Relaxed surfaces of GaAl3O6 (R-3)

Miller indices refer to the conventional cell with roughly a = 4.9 Å, c = 26.5 Å. A slab's termination, or an adsorbate's site, needn't be the most stable one. Unless it was free, the lattice is the bulk crystal's, which may come from another functional.

A (0001) slab (18 Al, 6 Ga and 36 O atoms), relaxed in r2SCAN with the first 18 atoms held:
60
Lattice="0 8.3415 0 -7.224 4.1708 0 0 0 22.1145" pbc="T T F"
Al 0 0 6.384
Al -2.408 4.171 6.383
Al -4.816 8.342 6.383
O -1.53 2.724 6.51
O -4.1 4.134 6.51
O -6.41 5.654 6.51
O -1.594 5.654 6.51
O -3.938 6.895 6.511
O -6.508 8.304 6.51
O -1.692 8.304 6.511
O -4.002 9.825 6.51
O -6.346 11.066 6.51
Al -2.408 1.39 7.381
Al -4.816 5.561 7.381
Al 0 5.561 7.381
Al -4.816 2.781 7.628
Al 0 2.781 7.628
Al -2.408 6.951 7.628
O -0.885 1.373 8.632
O -3.154 2.717 8.632
O -5.592 4.251 8.632
O -0.776 4.251 8.632
O -3.294 5.544 8.632
O -5.562 6.888 8.632
O -0.746 6.888 8.632
O -3.184 8.422 8.632
O -5.701 9.715 8.632
Al 0 0 9.534
Al -2.408 4.171 9.534
Al -4.816 8.342 9.534
Ga -2.408 1.39 10.02
Ga -4.816 5.561 10.02
Ga 0 5.561 10.02
O -1.635 2.92 10.89
O -3.878 4.127 10.89
O -6.527 5.466 10.89
O -1.711 5.466 10.89
O -4.043 7.091 10.89
O -6.286 8.297 10.89
O -1.47 8.297 10.89
O -4.119 9.637 10.89
O -6.451 11.261 10.89
Al -4.816 2.781 11.884
Al 0 2.781 11.884
Al -2.408 6.951 11.884
Al 0 0 12.153
Al -2.408 4.171 12.153
Al -4.816 8.342 12.153
O -0.66 1.431 13.042
O -3.318 2.884 13.042
O -5.654 4.027 13.042
O -0.838 4.027 13.042
O -3.068 5.602 13.042
O -5.726 7.055 13.042
O -0.91 7.055 13.042
O -3.246 8.197 13.042
O -5.476 9.773 13.042
Ga -2.408 1.39 13.241
Ga -4.816 5.561 13.241
Ga 0 5.561 13.241

A (0001) slab with H2O added as an adsorbate (18 Al, 6 Ga, 2 H and 37 O atoms), relaxed in r2SCAN with the first 18 atoms held:
63
Lattice="0 8.3415 0 -7.224 4.1708 0 0 0 22.1145" pbc="T T F"
Al 0 0 6.384
Al -2.408 4.171 6.383
Al -4.816 8.342 6.383
O -1.53 2.724 6.51
O -4.1 4.134 6.51
O -6.41 5.654 6.51
O -1.594 5.654 6.51
O -3.938 6.895 6.511
O -6.508 8.304 6.51
O -1.692 8.304 6.511
O -4.002 9.825 6.51
O -6.346 11.066 6.51
Al -2.408 1.39 7.381
Al -4.816 5.561 7.381
Al 0 5.561 7.381
Al -4.816 2.781 7.628
Al 0 2.781 7.628
Al -2.408 6.951 7.628
O -0.884 1.373 8.634
O -3.153 2.718 8.636
O -0.777 4.246 8.631
O -5.593 4.251 8.629
O -3.297 5.543 8.631
O -5.562 6.884 8.632
O -0.748 6.885 8.634
O -3.187 8.419 8.629
O -5.703 9.716 8.631
Al -2.405 4.176 9.534
Al -4.821 8.341 9.531
Al -7.222 12.507 9.532
Ga -2.406 1.391 10.011
Ga -4.816 5.561 10.014
Ga 0 5.56 10.038
O -1.638 2.913 10.904
O -3.883 4.131 10.903
O -6.517 5.472 10.906
O -1.72 5.463 10.877
O -4.042 7.083 10.898
O -6.276 8.291 10.877
O -1.467 8.304 10.886
O -4.111 9.641 10.885
O -6.447 11.273 10.879
Al -2.398 6.946 11.881
Al -7.221 6.964 11.892
Al -4.825 11.114 11.879
Al -4.821 8.347 12.147
Al -0.002 8.33 12.148
Al -2.399 4.176 12.158
O -0.832 4.038 13.043
O -0.911 7.041 13.015
O -5.73 7.064 13.05
O -3.246 8.201 13.039
O -5.482 9.771 13.017
O -0.649 1.422 13.054
O -3.327 2.891 13.051
O -5.663 4.021 13.075
O -3.061 5.6 13.054
Ga -2.404 1.397 13.183
Ga -4.815 5.567 13.179
Ga -0.001 5.554 13.428
H -5.905 10.626 15.158
H -0.089 7.048 15.311
O -6.828 10.38 15.345

A (0001) slab with H2O added as an adsorbate (18 Al, 6 Ga, 2 H and 37 O atoms), relaxed in r2SCAN with the first 18 atoms held:
63
Lattice="0 8.3415 0 -7.224 4.1708 0 0 0 22.1145" pbc="T T F"
Ga -2.408 1.39 6.383
Ga -4.816 5.561 6.383
Ga 0 5.561 6.383
O -0.662 1.432 6.602
O -3.317 2.881 6.602
O -5.652 4.028 6.602
O -0.836 4.028 6.602
O -3.07 5.603 6.602
O -5.725 7.052 6.602
O -0.909 7.052 6.602
O -3.244 8.199 6.602
O -5.478 9.774 6.602
Al 0 0 7.495
Al -2.408 4.171 7.495
Al -4.816 8.342 7.495
Al -4.816 2.78 7.765
Al 0 2.781 7.765
Al -2.408 6.951 7.765
O -1.634 2.927 8.743
O -3.874 4.124 8.749
O -6.525 5.472 8.763
O -1.716 5.472 8.752
O -4.048 7.089 8.758
O -6.281 8.302 8.758
O -1.472 8.287 8.766
O -4.116 9.636 8.761
O -6.45 11.258 8.756
Ga -2.396 1.399 9.622
Ga -4.811 5.551 9.638
Ga -0.01 5.567 9.61
Al -2.409 4.175 10.106
Al -4.819 8.332 10.084
Al -0.012 8.339 10.16
O -0.927 1.383 10.979
O -3.153 2.713 10.987
O -5.584 4.232 10.999
O -0.783 4.237 11.002
O -3.298 5.526 11.016
O -5.565 6.906 11.032
O -0.727 6.856 11.027
O -5.701 9.715 11.027
O -3.232 8.402 11.054
Al -4.776 2.79 11.926
Al -0.023 2.749 12.029
Al -2.399 6.942 12.063
Al -0.045 5.527 12.233
Al -4.861 5.527 12.302
Al -2.401 9.706 12.284
Al -4.81 8.305 13.006
O -1.553 2.714 13.141
O -4.129 4.095 13.127
O -6.465 5.624 13.089
O -1.599 5.631 13.145
O -3.942 6.848 13.136
O -6.517 8.316 13.112
O -1.677 8.298 13.114
O -4.045 9.834 13.103
O -6.392 11.087 13.194
Al -2.435 4.161 13.271
Al -0.089 0.116 13.814
H -5.986 10.786 14.024
O -7.031 12.28 15.463
H -6.95 4.609 16.137

A (0001) slab with H2O added as an adsorbate (18 Al, 6 Ga, 2 H and 37 O atoms), relaxed in r2SCAN with the first 18 atoms held:
63
Lattice="0 8.3415 0 -7.224 4.1708 0 0 0 22.1145" pbc="T T F"
Ga -2.408 1.39 6.383
Ga -4.816 5.561 6.383
Ga 0 5.561 6.383
O -0.662 1.432 6.602
O -3.317 2.881 6.602
O -5.652 4.028 6.602
O -0.836 4.028 6.602
O -3.07 5.603 6.602
O -5.725 7.052 6.602
O -0.909 7.052 6.602
O -3.244 8.199 6.602
O -5.478 9.774 6.602
Al 0 0 7.495
Al -2.408 4.171 7.495
Al -4.816 8.342 7.495
Al -4.816 2.78 7.765
Al 0 2.781 7.765
Al -2.408 6.951 7.765
O -1.633 2.927 8.742
O -3.877 4.124 8.749
O -6.526 5.47 8.764
O -1.717 5.469 8.751
O -4.048 7.089 8.758
O -6.285 8.302 8.758
O -1.475 8.287 8.765
O -4.117 9.633 8.761
O -6.449 11.259 8.756
Ga -2.395 1.4 9.622
Ga -4.81 5.551 9.638
Ga -0.012 5.569 9.611
Al -2.407 4.177 10.105
Al -4.82 8.335 10.08
Al -0.012 8.343 10.161
O -0.926 1.386 10.979
O -3.151 2.717 10.988
O -5.583 4.237 10.998
O -0.782 4.241 11.001
O -3.297 5.527 11.015
O -5.564 6.914 11.04
O -0.727 6.859 11.028
O -5.699 9.718 11.028
O -3.232 8.404 11.051
Al -4.775 2.793 11.923
Al -0.025 2.75 12.034
Al -2.4 6.943 12.063
Al -0.046 5.531 12.236
Al -4.863 5.528 12.302
Al -2.404 9.708 12.284
Al -4.813 8.303 12.985
O -1.555 2.716 13.141
O -4.131 4.096 13.129
O -6.467 5.621 13.09
O -1.598 5.634 13.144
O -3.943 6.849 13.136
O -6.519 8.319 13.114
O -1.678 8.3 13.108
O -4.049 9.836 13.097
O -6.392 11.094 13.205
Al -2.437 4.163 13.261
Al -0.099 0.119 13.826
H -5.973 10.783 14.023
O -7.091 12.313 15.487
H -7.025 4.632 16.171

A (0001) slab with NH3 added as an adsorbate (18 Al, 6 Ga, 3 H, 1 N and 36 O atoms), relaxed in r2SCAN with the first 18 atoms held:
64
Lattice="0 8.3415 0 -7.224 4.1708 0 0 0 22.1145" pbc="T T F"
Al 0 0 6.384
Al -2.408 4.171 6.383
Al -4.816 8.342 6.383
O -1.53 2.724 6.51
O -4.1 4.134 6.51
O -6.41 5.654 6.51
O -1.594 5.654 6.51
O -3.938 6.895 6.511
O -6.508 8.304 6.51
O -1.692 8.304 6.511
O -4.002 9.825 6.51
O -6.346 11.066 6.51
Al -2.408 1.39 7.381
Al -4.816 5.561 7.381
Al 0 5.561 7.381
Al -4.816 2.781 7.628
Al 0 2.781 7.628
Al -2.408 6.951 7.628
O -0.884 1.371 8.633
O -3.154 2.719 8.635
O -0.777 4.247 8.63
O -5.593 4.252 8.629
O -3.298 5.543 8.63
O -5.561 6.884 8.632
O -0.749 6.886 8.634
O -3.189 8.418 8.632
O -5.702 9.717 8.631
Al -2.404 4.176 9.533
Al -4.824 8.342 9.532
Al -7.222 12.506 9.533
Ga -2.408 1.39 10.007
Ga -4.816 5.561 10.01
Ga 0 5.561 10.043
O -1.64 2.912 10.894
O -3.884 4.134 10.906
O -6.516 5.476 10.907
O -1.724 5.465 10.873
O -4.043 7.078 10.909
O -6.271 8.29 10.873
O -1.469 8.307 10.891
O -4.11 9.64 10.89
O -6.449 11.275 10.875
Al 0 2.798 11.887
Al -2.392 6.946 11.887
Al -4.828 11.115 11.887
Al -2.395 4.176 12.152
Al -0.001 8.331 12.153
Al -4.824 8.352 12.152
O -3.322 2.894 13.05
O -0.826 4.043 13.016
O -0.906 7.045 13.018
O -3.249 8.198 13.048
O -5.486 9.776 13.019
O -0.648 1.428 13.054
O -5.659 4.026 13.063
Ga -4.812 5.567 13.142
O -3.051 5.597 13.068
O -5.731 7.069 13.065
Ga -2.405 1.395 13.159
Ga -7.221 9.737 13.451
N -7.22 9.723 15.489
H -0.941 5.685 15.829
H -6.864 8.831 15.813
H -6.627 10.47 15.831

A (0001) slab with NH3 added as an adsorbate (18 Al, 6 Ga, 3 H, 1 N and 36 O atoms), relaxed in r2SCAN with the first 18 atoms held:
64
Lattice="0 8.3415 0 -7.224 4.1708 0 0 0 22.1145" pbc="T T F"
Ga -2.408 1.39 6.383
Ga -4.816 5.561 6.383
Ga 0 5.561 6.383
O -0.662 1.432 6.602
O -3.317 2.881 6.602
O -5.652 4.028 6.602
O -0.836 4.028 6.602
O -3.07 5.603 6.602
O -5.725 7.052 6.602
O -0.909 7.052 6.602
O -3.244 8.199 6.602
O -5.478 9.774 6.602
Al 0 0 7.495
Al -2.408 4.171 7.495
Al -4.816 8.342 7.495
Al -4.816 2.78 7.765
Al 0 2.781 7.765
Al -2.408 6.951 7.765
O -1.635 2.921 8.747
O -1.719 5.466 8.742
O -3.875 4.119 8.751
O -6.526 5.472 8.756
O -4.049 7.088 8.757
O -6.282 8.302 8.76
O -1.473 8.296 8.766
O -4.115 9.635 8.759
O -6.441 11.26 8.766
Ga -2.401 1.401 9.639
Ga -4.817 5.545 9.612
Ga -0.017 5.565 9.624
Al -2.416 4.167 10.104
Al -4.81 8.338 10.073
Al -7.221 12.497 10.163
O -0.886 1.385 10.996
O -3.14 2.72 11.014
O -0.783 4.249 10.99
O -5.576 4.277 11.028
O -3.283 5.54 11.003
O -0.737 6.844 10.981
O -5.566 6.887 11.024
O -3.22 8.4 11.052
O -5.662 9.675 11.054
Al -0.032 2.805 11.926
Al -2.371 6.944 12.041
Al -4.813 2.791 12.066
Al -4.772 5.534 12.238
Al -2.358 1.367 12.306
Al -7.204 9.745 12.288
Al -4.782 8.36 12.937
O -1.484 2.715 13.13
O -1.574 5.636 13.142
O -3.948 6.873 13.113
O -6.492 8.256 13.09
O -1.64 8.277 13.096
O -3.963 9.841 13.137
O -6.345 11.08 13.107
O -4.081 4.141 13.152
O -6.421 5.592 13.188
Al -2.386 4.151 13.252
Al -0.065 8.179 13.843
H -6.363 6.095 14.017
N -7.22 4.329 15.601
H -0.835 8.62 16.146
H -6.5 3.956 16.201

A (0001) slab with NH3 added as an adsorbate (18 Al, 6 Ga, 3 H, 1 N and 36 O atoms), relaxed in r2SCAN with the first 18 atoms held:
64
Lattice="0 8.3415 0 -7.224 4.1708 0 0 0 22.1145" pbc="T T F"
Ga -2.408 1.39 6.383
Ga -4.816 5.561 6.383
Ga 0 5.561 6.383
O -0.662 1.432 6.602
O -3.317 2.881 6.602
O -5.652 4.028 6.602
O -0.836 4.028 6.602
O -3.07 5.603 6.602
O -5.725 7.052 6.602
O -0.909 7.052 6.602
O -3.244 8.199 6.602
O -5.478 9.774 6.602
Al 0 0 7.495
Al -2.408 4.171 7.495
Al -4.816 8.342 7.495
Al -4.816 2.78 7.765
Al 0 2.781 7.765
Al -2.408 6.951 7.765
O -1.639 2.922 8.751
O -3.874 4.13 8.751
O -6.53 5.473 8.753
O -1.71 5.461 8.751
O -4.046 7.083 8.765
O -6.291 8.304 8.765
O -1.474 8.292 8.753
O -4.111 9.638 8.765
O -6.443 11.26 8.753
Ga -2.391 1.386 9.643
Ga -4.828 5.549 9.643
Ga -0.005 5.578 9.643
Al 0 0 10.145
Al -2.408 4.17 10.06
Al -4.816 8.341 10.084
O -0.907 1.379 10.988
O -5.576 4.266 10.988
O -5.55 6.908 11.033
O -0.741 6.866 10.988
O -3.208 8.421 11.033
O -5.689 9.693 11.033
O -3.143 2.768 11.051
O -0.827 4.235 11.052
O -3.254 5.508 11.052
Al -4.832 2.8 12.053
Al -0.009 2.756 12.053
Al -2.382 6.956 12.053
Al -2.39 1.382 12.304
Al -4.832 5.55 12.304
Al -0.001 5.58 12.304
Al -2.407 4.171 12.854
Al -4.815 8.341 12.991
O -1.528 2.72 13.139
O -4.103 4.134 13.139
O -6.424 5.636 13.123
O -1.591 5.658 13.139
O -3.933 6.891 13.124
O -6.513 8.302 13.124
O -1.668 8.301 13.122
O -4.001 9.831 13.124
O -6.354 11.087 13.122
Al 0 0 13.55
N -0.001 8.333 15.521
H -0.387 0.86 15.876
H -6.279 4.058 15.87
H -0.563 7.561 15.863

A (0001) slab (18 Al, 6 Ga and 36 O atoms), relaxed in r2SCAN with the first 18 atoms held:
60
Lattice="0 8.3415 0 -7.224 4.1708 0 0 0 22.1145" pbc="T T F"
Ga -2.408 1.39 6.383
Ga -4.816 5.561 6.383
Ga 0 5.561 6.383
O -0.662 1.432 6.602
O -3.317 2.881 6.602
O -5.652 4.028 6.602
O -0.836 4.028 6.602
O -3.07 5.603 6.602
O -5.725 7.052 6.602
O -0.909 7.052 6.602
O -3.244 8.199 6.602
O -5.478 9.774 6.602
Al 0 0 7.495
Al -2.408 4.171 7.495
Al -4.816 8.342 7.495
Al -4.816 2.78 7.765
Al 0 2.781 7.765
Al -2.408 6.951 7.765
O -1.634 2.92 8.756
O -3.878 4.126 8.756
O -6.527 5.466 8.756
O -1.711 5.466 8.756
O -4.042 7.091 8.756
O -6.286 8.297 8.756
O -1.47 8.297 8.756
O -4.119 9.637 8.756
O -6.45 11.262 8.756
Ga -2.408 1.39 9.629
Ga -4.816 5.561 9.629
Ga 0 5.561 9.629
Al 0 0 10.107
Al -2.408 4.171 10.108
Al -4.816 8.341 10.108
O -0.883 1.369 11.015
O -3.152 2.721 11.015
O -5.596 4.251 11.015
O -0.78 4.251 11.015
O -3.291 5.54 11.015
O -5.56 6.891 11.015
O -0.744 6.892 11.015
O -3.188 8.422 11.015
O -5.699 9.711 11.015
Al -4.816 2.78 12.023
Al 0 2.78 12.023
Al -2.408 6.951 12.023
Al -2.408 1.39 12.276
Al -4.816 5.561 12.276
Al 0 5.561 12.276
O -1.528 2.721 13.132
O -4.103 4.133 13.132
O -6.408 5.658 13.132
O -1.593 5.658 13.132
O -3.936 6.892 13.132
O -6.511 8.304 13.132
O -1.695 8.304 13.132
O -4.001 9.828 13.132
O -6.344 11.063 13.132
Al 0 0 13.214
Al -2.408 4.171 13.214
Al -4.816 8.342 13.215
